Relaxed structures from a DFT study of the reaction Bi (adatom) + Si (top layer) → Bi (top layer) + Si (adatom) (incorporation of an adatom) on clean Si(001)-2×1, strained by +1.5% in its plane

They can include metastable forms and reference structures, such as a clean host or a free molecule. Learned potentials proposed many of the starting structures, and made any amorphous part.

A slab (BiH32Si112, net moment 1 μB), relaxed in r2SCAN+rVV10 with the first 64 atoms held:
145
Lattice="15.6054 0 0 0 15.6054 0 0 0 25" pbc="T T F"
H 1.951 0.807 6
H 5.852 0.807 6
H 9.753 0.807 6
H 13.655 0.807 6
H 1.951 3.094 6
H 5.852 3.094 6
H 9.753 3.094 6
H 13.655 3.094 6
H 1.951 4.708 6
H 5.852 4.708 6
H 9.753 4.708 6
H 13.655 4.708 6
H 1.951 6.996 6
H 5.852 6.996 6
H 9.753 6.996 6
H 13.655 6.996 6
H 1.951 8.61 6
H 5.852 8.61 6
H 9.753 8.61 6
H 13.655 8.61 6
H 1.951 10.897 6
H 5.852 10.897 6
H 9.753 10.897 6
H 13.655 10.897 6
H 1.951 12.511 6
H 5.852 12.511 6
H 9.753 12.511 6
H 13.655 12.511 6
H 1.951 14.798 6
H 5.852 14.798 6
H 9.753 14.798 6
H 13.655 14.798 6
Si 1.951 1.951 6.955
Si 5.852 1.951 6.955
Si 9.753 1.951 6.955
Si 13.655 1.951 6.955
Si 1.951 5.852 6.955
Si 5.852 5.852 6.955
Si 9.753 5.852 6.955
Si 13.655 5.852 6.955
Si 1.951 9.753 6.955
Si 5.852 9.753 6.955
Si 9.753 9.753 6.955
Si 13.655 9.753 6.955
Si 1.951 13.655 6.955
Si 5.852 13.655 6.955
Si 9.753 13.655 6.955
Si 13.655 13.655 6.955
Si 0 1.951 8.3
Si 3.901 1.951 8.3
Si 7.803 1.951 8.3
Si 11.704 1.951 8.3
Si 0 5.852 8.3
Si 3.901 5.852 8.3
Si 7.803 5.852 8.3
Si 11.704 5.852 8.3
Si 0 9.753 8.3
Si 3.901 9.753 8.3
Si 7.803 9.753 8.3
Si 11.704 9.753 8.3
Si 0 13.655 8.3
Si 3.901 13.655 8.3
Si 7.803 13.655 8.3
Si 11.704 13.655 8.3
Si 7.745 -0.001 9.643
Si 3.965 3.901 9.64
Si 7.784 3.901 9.645
Si 11.753 3.901 9.645
Si 15.589 3.901 9.645
Si 3.918 7.804 9.642
Si 7.745 7.803 9.642
Si 11.719 7.806 9.642
Si 15.546 7.805 9.635
Si 3.965 11.704 9.638
Si 7.789 11.704 9.645
Si 11.767 11.704 9.64
Si 15.59 11.704 9.646
Si 3.918 15.604 9.643
Si 11.719 15.602 9.642
Si 15.546 15.603 9.635
Si 1.918 -0.001 10.878
Si 1.984 3.902 10.879
Si 9.774 3.902 10.896
Si 1.918 7.804 10.878
Si 9.727 7.806 10.888
Si 1.985 11.704 10.879
Si 9.788 11.704 10.883
Si 9.727 15.602 10.889
Si 5.877 3.902 11.092
Si 13.675 3.902 11.085
Si 5.825 7.804 11.086
Si 13.631 7.812 11.079
Si 5.879 11.704 11.088
Si 13.681 11.704 11.091
Si 5.825 15.604 11.086
Si 13.631 15.596 11.079
Si 1.95 1.949 12.185
Si 9.724 1.946 12.193
Si 1.951 5.854 12.186
Si 9.724 5.857 12.194
Si 1.95 9.753 12.186
Si 9.752 9.757 12.194
Si 1.949 13.655 12.187
Si 9.753 13.651 12.194
Si 5.852 1.943 12.485
Si 13.67 1.94 12.469
Si 5.852 5.86 12.485
Si 13.67 5.863 12.469
Si 5.849 9.755 12.486
Si 13.653 9.755 12.491
Si 5.849 13.653 12.485
Si 13.653 13.654 12.491
Si 0.12 1.842 13.714
Si 7.919 1.864 13.704
Si 11.597 1.959 13.675
Si 3.785 2.052 13.711
Si 3.785 5.751 13.711
Si 11.597 5.845 13.676
Si 7.919 5.939 13.705
Si 0.12 5.959 13.714
Si 0.117 9.65 13.715
Si 7.913 9.661 13.72
Si 3.782 9.856 13.714
Si 11.586 9.875 13.726
Si 11.587 13.534 13.727
Si 3.782 13.553 13.715
Si 7.913 13.746 13.719
Si 0.116 13.758 13.716
Si 2.901 0.001 14.44
Si 0.994 3.901 14.435
Si 2.903 7.802 14.44
Si 10.664 7.851 14.439
Si 0.998 11.704 14.441
Si 8.805 11.703 14.445
Si 10.666 15.558 14.439
Si 8.497 3.901 14.758
Si 10.858 3.902 14.791
Si 8.449 0.004 15.108
Si 3.222 3.902 15.122
Si 0.674 7.804 15.133
Si 8.448 7.798 15.111
Si 3.225 11.704 15.13
Si 0.672 15.604 15.135
Si 11.034 11.704 15.157
Bi 9.662 3.902 17.173

A slab (BiH32Si112, net moment 1 μB), relaxed in r2SCAN+rVV10 with the first 64 atoms held:
145
Lattice="15.6054 0 0 0 15.6054 0 0 0 25" pbc="T T F"
H 1.951 0.807 6
H 5.852 0.807 6
H 9.753 0.807 6
H 13.655 0.807 6
H 1.951 3.094 6
H 5.852 3.094 6
H 9.753 3.094 6
H 13.655 3.094 6
H 1.951 4.708 6
H 5.852 4.708 6
H 9.753 4.708 6
H 13.655 4.708 6
H 1.951 6.996 6
H 5.852 6.996 6
H 9.753 6.996 6
H 13.655 6.996 6
H 1.951 8.61 6
H 5.852 8.61 6
H 9.753 8.61 6
H 13.655 8.61 6
H 1.951 10.897 6
H 5.852 10.897 6
H 9.753 10.897 6
H 13.655 10.897 6
H 1.951 12.511 6
H 5.852 12.511 6
H 9.753 12.511 6
H 13.655 12.511 6
H 1.951 14.798 6
H 5.852 14.798 6
H 9.753 14.798 6
H 13.655 14.798 6
Si 1.951 1.951 6.955
Si 5.852 1.951 6.955
Si 9.753 1.951 6.955
Si 13.655 1.951 6.955
Si 1.951 5.852 6.955
Si 5.852 5.852 6.955
Si 9.753 5.852 6.955
Si 13.655 5.852 6.955
Si 1.951 9.753 6.955
Si 5.852 9.753 6.955
Si 9.753 9.753 6.955
Si 13.655 9.753 6.955
Si 1.951 13.655 6.955
Si 5.852 13.655 6.955
Si 9.753 13.655 6.955
Si 13.655 13.655 6.955
Si 0 1.951 8.3
Si 3.901 1.951 8.3
Si 7.803 1.951 8.3
Si 11.704 1.951 8.3
Si 0 5.852 8.3
Si 3.901 5.852 8.3
Si 7.803 5.852 8.3
Si 11.704 5.852 8.3
Si 0 9.753 8.3
Si 3.901 9.753 8.3
Si 7.803 9.753 8.3
Si 11.704 9.753 8.3
Si 0 13.655 8.3
Si 3.901 13.655 8.3
Si 7.803 13.655 8.3
Si 11.704 13.655 8.3
Si 3.961 0.002 9.635
Si 7.787 0.003 9.642
Si 11.761 0.001 9.643
Si 15.589 0.002 9.642
Si 3.917 3.901 9.646
Si 7.74 3.901 9.64
Si 11.718 3.901 9.645
Si 15.542 3.901 9.638
Si 3.961 7.8 9.635
Si 7.787 7.8 9.642
Si 11.762 7.802 9.642
Si 15.589 7.801 9.642
Si 3.918 11.704 9.645
Si 7.753 11.704 9.644
Si 11.722 11.704 9.644
Si 15.542 11.704 9.64
Si 1.983 0.001 10.877
Si 9.779 0.004 10.888
Si 1.916 3.901 10.88
Si 9.719 3.901 10.883
Si 1.983 7.802 10.877
Si 9.78 7.8 10.888
Si 1.917 11.704 10.88
Si 9.733 11.704 10.895
Si 5.876 0.009 11.079
Si 13.682 0.002 11.086
Si 5.825 3.901 11.091
Si 13.628 3.901 11.088
Si 5.876 7.793 11.079
Si 13.682 7.801 11.086
Si 5.832 11.704 11.085
Si 13.63 11.704 11.092
Si 1.952 1.95 12.187
Si 9.755 1.955 12.195
Si 9.756 5.849 12.193
Si 1.952 5.852 12.186
Si 9.783 9.749 12.194
Si 1.95 9.752 12.186
Si 1.95 13.656 12.185
Si 9.783 13.66 12.192
Si 5.854 1.951 12.491
Si 13.658 1.952 12.485
Si 5.854 5.851 12.491
Si 13.657 5.85 12.485
Si 5.837 9.742 12.469
Si 13.655 9.746 12.485
Si 5.836 13.665 12.469
Si 13.655 13.662 12.485
Si 3.784 1.848 13.716
Si 11.594 1.858 13.72
Si 0.119 2.052 13.715
Si 7.92 2.071 13.727
Si 0.119 5.749 13.714
Si 7.922 5.73 13.725
Si 11.594 5.943 13.72
Si 3.784 5.955 13.715
Si 3.781 9.646 13.714
Si 11.588 9.666 13.705
Si 7.909 9.76 13.676
Si 0.116 9.854 13.711
Si 0.116 13.554 13.711
Si 7.91 13.646 13.673
Si 11.588 13.741 13.703
Si 3.781 13.763 13.713
Si 0.999 -0.001 14.441
Si 8.841 0.047 14.438
Si 2.903 3.901 14.441
Si 10.703 3.901 14.446
Si 0.998 7.803 14.441
Si 8.844 7.754 14.438
Si 2.907 11.704 14.435
Si 8.651 11.705 14.79
Si 11.011 11.705 14.758
Si 3.229 0.002 15.135
Si 0.676 3.901 15.129
Si 3.228 7.801 15.134
Si 11.059 7.806 15.11
Si 0.679 11.704 15.121
Si 11.058 15.599 15.109
Si 8.473 3.901 15.157
Bi 9.844 11.717 17.173

A slab (BiH32Si112, net moment 1 μB), relaxed in r2SCAN+rVV10 with the first 64 atoms held:
145
Lattice="15.6054 0 0 0 15.6054 0 0 0 25" pbc="T T F"
H 1.951 0.807 6
H 5.852 0.807 6
H 9.753 0.807 6
H 13.655 0.807 6
H 1.951 3.094 6
H 5.852 3.094 6
H 9.753 3.094 6
H 13.655 3.094 6
H 1.951 4.708 6
H 5.852 4.708 6
H 9.753 4.708 6
H 13.655 4.708 6
H 1.951 6.996 6
H 5.852 6.996 6
H 9.753 6.996 6
H 13.655 6.996 6
H 1.951 8.61 6
H 5.852 8.61 6
H 9.753 8.61 6
H 13.655 8.61 6
H 1.951 10.897 6
H 5.852 10.897 6
H 9.753 10.897 6
H 13.655 10.897 6
H 1.951 12.511 6
H 5.852 12.511 6
H 9.753 12.511 6
H 13.655 12.511 6
H 1.951 14.798 6
H 5.852 14.798 6
H 9.753 14.798 6
H 13.655 14.798 6
Si 1.951 1.951 6.955
Si 5.852 1.951 6.955
Si 9.753 1.951 6.955
Si 13.655 1.951 6.955
Si 1.951 5.852 6.955
Si 5.852 5.852 6.955
Si 9.753 5.852 6.955
Si 13.655 5.852 6.955
Si 1.951 9.753 6.955
Si 5.852 9.753 6.955
Si 9.753 9.753 6.955
Si 13.655 9.753 6.955
Si 1.951 13.655 6.955
Si 5.852 13.655 6.955
Si 9.753 13.655 6.955
Si 13.655 13.655 6.955
Si 0 1.951 8.3
Si 3.901 1.951 8.3
Si 7.803 1.951 8.3
Si 11.704 1.951 8.3
Si 0 5.852 8.3
Si 3.901 5.852 8.3
Si 7.803 5.852 8.3
Si 11.704 5.852 8.3
Si 0 9.753 8.3
Si 3.901 9.753 8.3
Si 7.803 9.753 8.3
Si 11.704 9.753 8.3
Si 0 13.655 8.3
Si 3.901 13.655 8.3
Si 7.803 13.655 8.3
Si 11.704 13.655 8.3
Si 3.918 0.001 9.642
Si 15.541 0.001 9.64
Si 3.959 3.901 9.636
Si 11.757 3.905 9.648
Si 3.918 7.801 9.638
Si 7.744 7.805 9.647
Si 11.716 7.802 9.64
Si 15.559 7.793 9.618
Si 3.962 11.706 9.634
Si 7.779 11.702 9.647
Si 11.747 11.702 9.642
Si 15.603 11.713 9.627
Si 11.718 15.603 9.648
Si 7.792 3.905 9.654
Si 15.579 3.905 9.653
Si 7.756 15.599 9.655
Si 1.917 0.005 10.877
Si 1.98 3.904 10.879
Si 9.787 3.917 10.911
Si 1.92 7.799 10.871
Si 9.729 7.784 10.902
Si 1.985 11.707 10.877
Si 9.77 11.692 10.909
Si 9.739 15.591 10.919
Si 13.651 7.771 11.038
Si 13.692 11.73 11.041
Si 5.824 0.004 11.088
Si 13.623 0.009 11.091
Si 5.87 3.903 11.082
Si 13.665 3.916 11.107
Si 5.817 7.797 11.085
Si 5.866 11.703 11.086
Si 1.945 1.953 12.186
Si 9.758 1.954 12.2
Si 1.94 5.855 12.188
Si 9.762 5.858 12.24
Si 9.63 9.734 12.198
Si 1.941 9.75 12.174
Si 9.74 13.626 12.233
Si 1.947 13.659 12.183
Si 13.731 9.747 12.344
Si 5.846 1.957 12.484
Si 13.645 1.958 12.497
Si 5.841 5.846 12.48
Si 13.629 5.875 12.514
Si 5.818 9.75 12.472
Si 5.836 13.658 12.479
Si 13.667 13.654 12.479
Si 11.662 9.744 13.468
Si 0.113 1.854 13.714
Si 7.915 1.883 13.704
Si 3.779 2.058 13.714
Si 11.582 2.082 13.734
Si 3.774 5.753 13.713
Si 0.105 5.965 13.713
Si 7.89 5.974 13.721
Si 0.104 9.646 13.694
Si 7.847 9.639 13.729
Si 3.762 9.85 13.703
Si 3.773 13.553 13.713
Si 11.615 13.6 13.739
Si 7.893 13.723 13.712
Si 0.118 13.767 13.712
Si 11.564 5.853 13.786
Si 2.897 0.004 14.439
Si 0.986 3.911 14.44
Si 8.785 3.94 14.434
Si 2.882 7.801 14.441
Si 0.977 11.703 14.423
Si 10.684 0.036 14.452
Si 8.466 11.679 14.712
Si 10.699 7.873 14.757
Si 10.818 11.613 14.778
Si 0.668 0.007 15.133
Si 8.464 0.004 15.057
Si 3.214 3.906 15.126
Si 11.005 3.94 15.116
Si 0.645 7.811 15.137
Si 3.203 11.698 15.117
Si 8.356 7.809 15.177
Bi 12.148 9.709 16.145

A slab (BiH32Si112, net moment 1 μB), relaxed in r2SCAN+rVV10 with the first 64 atoms held:
145
Lattice="15.6054 0 0 0 15.6054 0 0 0 25" pbc="T T F"
H 1.951 0.807 6
H 5.852 0.807 6
H 9.753 0.807 6
H 13.655 0.807 6
H 1.951 3.094 6
H 5.852 3.094 6
H 9.753 3.094 6
H 13.655 3.094 6
H 1.951 4.708 6
H 5.852 4.708 6
H 9.753 4.708 6
H 13.655 4.708 6
H 1.951 6.996 6
H 5.852 6.996 6
H 9.753 6.996 6
H 13.655 6.996 6
H 1.951 8.61 6
H 5.852 8.61 6
H 9.753 8.61 6
H 13.655 8.61 6
H 1.951 10.897 6
H 5.852 10.897 6
H 9.753 10.897 6
H 13.655 10.897 6
H 1.951 12.511 6
H 5.852 12.511 6
H 9.753 12.511 6
H 13.655 12.511 6
H 1.951 14.798 6
H 5.852 14.798 6
H 9.753 14.798 6
H 13.655 14.798 6
Si 1.951 1.951 6.955
Si 5.852 1.951 6.955
Si 9.753 1.951 6.955
Si 13.655 1.951 6.955
Si 1.951 5.852 6.955
Si 5.852 5.852 6.955
Si 9.753 5.852 6.955
Si 13.655 5.852 6.955
Si 1.951 9.753 6.955
Si 5.852 9.753 6.955
Si 9.753 9.753 6.955
Si 13.655 9.753 6.955
Si 1.951 13.655 6.955
Si 5.852 13.655 6.955
Si 9.753 13.655 6.955
Si 13.655 13.655 6.955
Si 0 1.951 8.3
Si 3.901 1.951 8.3
Si 7.803 1.951 8.3
Si 11.704 1.951 8.3
Si 0 5.852 8.3
Si 3.901 5.852 8.3
Si 7.803 5.852 8.3
Si 11.704 5.852 8.3
Si 0 9.753 8.3
Si 3.901 9.753 8.3
Si 7.803 9.753 8.3
Si 11.704 9.753 8.3
Si 0 13.655 8.3
Si 3.901 13.655 8.3
Si 7.803 13.655 8.3
Si 11.704 13.655 8.3
Si 3.954 3.89 9.625
Si 7.777 3.89 9.63
Si 11.766 3.89 9.63
Si 15.596 3.897 9.636
Si 3.915 7.809 9.636
Si 7.754 7.809 9.637
Si 11.735 7.815 9.631
Si 15.551 7.811 9.63
Si 3.955 11.708 9.634
Si 15.552 15.601 9.631
Si 3.934 0.006 9.658
Si 7.751 0.006 9.657
Si 11.701 0.007 9.663
Si 7.794 11.701 9.656
Si 11.747 11.698 9.66
Si 15.572 11.699 9.656
Si 1.924 -0.001 10.878
Si 9.71 0.03 10.947
Si 1.985 3.898 10.877
Si 9.776 3.856 10.851
Si 1.92 7.806 10.877
Si 9.747 7.833 10.866
Si 1.975 11.705 10.879
Si 9.777 11.683 10.938
Si 5.847 0.026 11.126
Si 5.859 3.871 11.058
Si 13.69 3.892 11.067
Si 5.824 7.818 11.065
Si 13.645 7.826 11.072
Si 5.87 11.725 11.076
Si 13.658 11.683 11.12
Si 13.637 15.585 11.07
Si 9.787 5.834 12.041
Si 1.964 1.949 12.186
Si 1.957 5.852 12.18
Si 1.937 9.755 12.186
Si 1.949 13.655 12.187
Si 9.746 13.656 12.22
Si 9.716 1.998 12.281
Si 9.765 9.718 12.269
Si 13.704 1.927 12.447
Si 5.813 5.832 12.39
Si 13.701 5.864 12.418
Si 13.619 9.731 12.547
Si 5.811 9.778 12.461
Si 13.652 13.65 12.495
Si 5.852 13.664 12.498
Si 5.89 1.983 12.555
Si 7.924 5.826 13.432
Si 11.614 5.841 13.52
Si 0.135 1.837 13.712
Si 11.663 1.94 13.676
Si 3.79 2.063 13.723
Si 3.795 5.748 13.698
Si 0.124 5.957 13.7
Si 0.111 9.642 13.725
Si 7.85 9.77 13.711
Si 3.768 9.87 13.711
Si 11.588 13.55 13.736
Si 3.781 13.558 13.717
Si 0.117 13.753 13.716
Si 7.909 13.789 13.748
Si 11.544 9.754 13.842
Si 7.948 2.009 13.885
Si 2.906 0.008 14.446
Si 0.994 3.901 14.43
Si 2.915 7.803 14.426
Si 0.994 11.698 14.445
Si 8.81 11.761 14.478
Si 10.696 15.582 14.468
Si 11.004 3.932 14.7
Si 8.499 7.714 14.655
Si 10.828 7.639 14.793
Si 8.668 4.138 14.901
Si 8.481 0.041 15.128
Si 3.22 3.913 15.125
Si 0.69 7.793 15.128
Si 3.223 11.711 15.136
Si 11.024 11.698 15.12
Si 0.677 15.599 15.135
Bi 9.242 6.294 16.829

A slab (BiH32Si112, net moment 1 μB), relaxed in r2SCAN+rVV10 with the first 64 atoms held:
145
Lattice="15.6054 0 0 0 15.6054 0 0 0 25" pbc="T T F"
H 1.951 0.807 6
H 5.852 0.807 6
H 9.753 0.807 6
H 13.655 0.807 6
H 1.951 3.094 6
H 5.852 3.094 6
H 9.753 3.094 6
H 13.655 3.094 6
H 1.951 4.708 6
H 5.852 4.708 6
H 9.753 4.708 6
H 13.655 4.708 6
H 1.951 6.996 6
H 5.852 6.996 6
H 9.753 6.996 6
H 13.655 6.996 6
H 1.951 8.61 6
H 5.852 8.61 6
H 9.753 8.61 6
H 13.655 8.61 6
H 1.951 10.897 6
H 5.852 10.897 6
H 9.753 10.897 6
H 13.655 10.897 6
H 1.951 12.511 6
H 5.852 12.511 6
H 9.753 12.511 6
H 13.655 12.511 6
H 1.951 14.798 6
H 5.852 14.798 6
H 9.753 14.798 6
H 13.655 14.798 6
Si 1.951 1.951 6.955
Si 5.852 1.951 6.955
Si 9.753 1.951 6.955
Si 13.655 1.951 6.955
Si 1.951 5.852 6.955
Si 5.852 5.852 6.955
Si 9.753 5.852 6.955
Si 13.655 5.852 6.955
Si 1.951 9.753 6.955
Si 5.852 9.753 6.955
Si 9.753 9.753 6.955
Si 13.655 9.753 6.955
Si 1.951 13.655 6.955
Si 5.852 13.655 6.955
Si 9.753 13.655 6.955
Si 13.655 13.655 6.955
Si 0 1.951 8.3
Si 3.901 1.951 8.3
Si 7.803 1.951 8.3
Si 11.704 1.951 8.3
Si 0 5.852 8.3
Si 3.901 5.852 8.3
Si 7.803 5.852 8.3
Si 11.704 5.852 8.3
Si 0 9.753 8.3
Si 3.901 9.753 8.3
Si 7.803 9.753 8.3
Si 11.704 9.753 8.3
Si 0 13.655 8.3
Si 3.901 13.655 8.3
Si 7.803 13.655 8.3
Si 11.704 13.655 8.3
Si 3.915 0 9.642
Si 7.745 0 9.635
Si 11.723 0 9.647
Si 15.543 0 9.64
Si 3.942 3.898 9.631
Si 7.798 3.896 9.634
Si 3.917 7.803 9.631
Si 7.757 7.803 9.628
Si 11.736 7.803 9.643
Si 15.543 7.803 9.642
Si 3.942 11.708 9.632
Si 7.799 11.709 9.634
Si 11.766 3.906 9.656
Si 15.576 3.905 9.658
Si 11.765 11.7 9.656
Si 15.576 11.7 9.658
Si 1.917 0 10.881
Si 9.723 0 10.88
Si 1.967 3.905 10.897
Si 9.784 3.903 10.9
Si 1.922 7.803 10.873
Si 9.74 7.803 10.869
Si 1.967 11.7 10.897
Si 9.784 11.703 10.901
Si 5.874 3.866 11.033
Si 5.836 7.802 11.047
Si 5.874 11.739 11.033
Si 5.828 0 11.076
Si 13.633 0 11.1
Si 13.676 3.924 11.135
Si 13.638 7.802 11.111
Si 13.675 11.681 11.135
Si 1.953 1.946 12.194
Si 9.75 1.944 12.195
Si 1.978 5.866 12.188
Si 9.783 5.868 12.183
Si 1.978 9.739 12.189
Si 9.782 9.737 12.183
Si 1.954 13.66 12.194
Si 9.75 13.662 12.196
Si 5.84 5.81 12.381
Si 5.84 9.794 12.382
Si 5.858 1.943 12.469
Si 13.662 1.952 12.508
Si 5.858 13.661 12.469
Si 13.662 13.653 12.508
Si 13.641 5.894 12.562
Si 13.64 9.711 12.562
Si 3.824 5.775 13.628
Si 7.873 5.868 13.59
Si 7.873 9.738 13.59
Si 3.824 9.83 13.629
Si 0.132 1.847 13.736
Si 7.911 1.831 13.714
Si 3.803 2.046 13.703
Si 11.584 2.04 13.725
Si 3.803 13.559 13.704
Si 11.585 13.566 13.726
Si 0.132 13.757 13.735
Si 7.91 13.774 13.715
Si 11.517 5.842 13.784
Si 0.171 5.94 13.761
Si 0.171 9.664 13.761
Si 11.517 9.762 13.784
Si 2.923 0 14.445
Si 1.069 3.886 14.437
Si 8.791 3.875 14.422
Si 1.069 11.718 14.437
Si 8.789 11.73 14.423
Si 10.687 0 14.451
Si 3.631 7.803 14.81
Si 8.217 7.802 14.881
Si 10.725 7.802 14.915
Si 1.099 7.802 14.964
Si 0.699 -0.001 15.142
Si 8.455 0 15.146
Si 3.299 3.931 15.067
Si 11 3.908 15.087
Si 3.298 11.674 15.068
Si 10.999 11.697 15.085
Bi 5.896 7.783 16.591

A slab (BiH32Si112, net moment 1 μB), relaxed in r2SCAN+rVV10 with the first 64 atoms held:
145
Lattice="15.6054 0 0 0 15.6054 0 0 0 25" pbc="T T F"
H 1.951 0.807 6
H 5.852 0.807 6
H 9.753 0.807 6
H 13.655 0.807 6
H 1.951 3.094 6
H 5.852 3.094 6
H 9.753 3.094 6
H 13.655 3.094 6
H 1.951 4.708 6
H 5.852 4.708 6
H 9.753 4.708 6
H 13.655 4.708 6
H 1.951 6.996 6
H 5.852 6.996 6
H 9.753 6.996 6
H 13.655 6.996 6
H 1.951 8.61 6
H 5.852 8.61 6
H 9.753 8.61 6
H 13.655 8.61 6
H 1.951 10.897 6
H 5.852 10.897 6
H 9.753 10.897 6
H 13.655 10.897 6
H 1.951 12.511 6
H 5.852 12.511 6
H 9.753 12.511 6
H 13.655 12.511 6
H 1.951 14.798 6
H 5.852 14.798 6
H 9.753 14.798 6
H 13.655 14.798 6
Si 1.951 1.951 6.955
Si 5.852 1.951 6.955
Si 9.753 1.951 6.955
Si 13.655 1.951 6.955
Si 1.951 5.852 6.955
Si 5.852 5.852 6.955
Si 9.753 5.852 6.955
Si 13.655 5.852 6.955
Si 1.951 9.753 6.955
Si 5.852 9.753 6.955
Si 9.753 9.753 6.955
Si 13.655 9.753 6.955
Si 1.951 13.655 6.955
Si 5.852 13.655 6.955
Si 9.753 13.655 6.955
Si 13.655 13.655 6.955
Si 0 1.951 8.3
Si 3.901 1.951 8.3
Si 7.803 1.951 8.3
Si 11.704 1.951 8.3
Si 0 5.852 8.3
Si 3.901 5.852 8.3
Si 7.803 5.852 8.3
Si 11.704 5.852 8.3
Si 0 9.753 8.3
Si 3.901 9.753 8.3
Si 7.803 9.753 8.3
Si 11.704 9.753 8.3
Si 0 13.655 8.3
Si 3.901 13.655 8.3
Si 7.803 13.655 8.3
Si 11.704 13.655 8.3
Si 3.918 0 9.645
Si 15.537 0.002 9.645
Si 3.954 3.897 9.629
Si 7.779 3.897 9.641
Si 11.745 3.902 9.643
Si 15.601 3.891 9.626
Si 3.918 7.805 9.638
Si 7.75 7.803 9.643
Si 11.724 7.804 9.634
Si 15.566 7.815 9.615
Si 3.957 11.708 9.632
Si 7.76 0.008 9.66
Si 11.717 0.003 9.651
Si 7.803 11.697 9.66
Si 11.753 11.699 9.655
Si 15.577 11.701 9.653
Si 1.916 -0.001 10.879
Si 9.742 0.016 10.931
Si 1.981 3.9 10.878
Si 9.761 3.901 10.903
Si 1.923 7.807 10.876
Si 9.736 7.8 10.888
Si 1.979 11.706 10.877
Si 9.792 11.662 10.942
Si 13.692 3.876 11.04
Si 13.659 7.838 11.03
Si 5.826 0.002 11.091
Si 13.619 0.003 11.101
Si 5.859 3.889 11.069
Si 5.822 7.809 11.077
Si 5.87 11.716 11.072
Si 13.665 11.695 11.11
Si 1.946 1.95 12.185
Si 1.932 5.854 12.18
Si 9.677 5.858 12.181
Si 1.946 9.756 12.184
Si 9.764 13.645 12.212
Si 1.948 13.655 12.187
Si 9.752 1.983 12.255
Si 13.725 5.864 12.327
Si 9.794 9.692 12.261
Si 5.792 5.842 12.442
Si 5.84 1.951 12.489
Si 13.652 1.966 12.498
Si 13.64 9.734 12.513
Si 5.822 9.772 12.459
Si 5.849 13.656 12.487
Si 13.648 13.654 12.5
Si 11.662 5.867 13.446
Si 7.839 5.824 13.642
Si 0.115 1.846 13.713
Si 7.901 1.882 13.726
Si 3.774 2.059 13.716
Si 3.758 5.748 13.703
Si 0.088 5.955 13.696
Si 0.114 9.646 13.711
Si 7.883 9.753 13.667
Si 3.774 9.863 13.714
Si 3.781 13.555 13.716
Si 11.589 13.553 13.744
Si 0.115 13.755 13.717
Si 7.915 13.768 13.719
Si 11.61 2.079 13.79
Si 11.593 9.702 13.816
Si 2.898 0.004 14.441
Si 0.974 3.908 14.43
Si 2.888 7.805 14.428
Si 0.993 11.7 14.443
Si 8.816 11.743 14.426
Si 10.698 0.01 14.472
Si 8.504 3.895 14.752
Si 10.871 4.083 14.913
Si 11.016 7.638 14.945
Si 0.67 -0.001 15.131
Si 8.473 0.016 15.081
Si 3.203 3.909 15.128
Si 0.656 7.793 15.12
Si 3.222 11.708 15.132
Si 11.023 11.663 15.093
Bi 8.33 7.772 15.442
Si 12.251 5.791 15.796
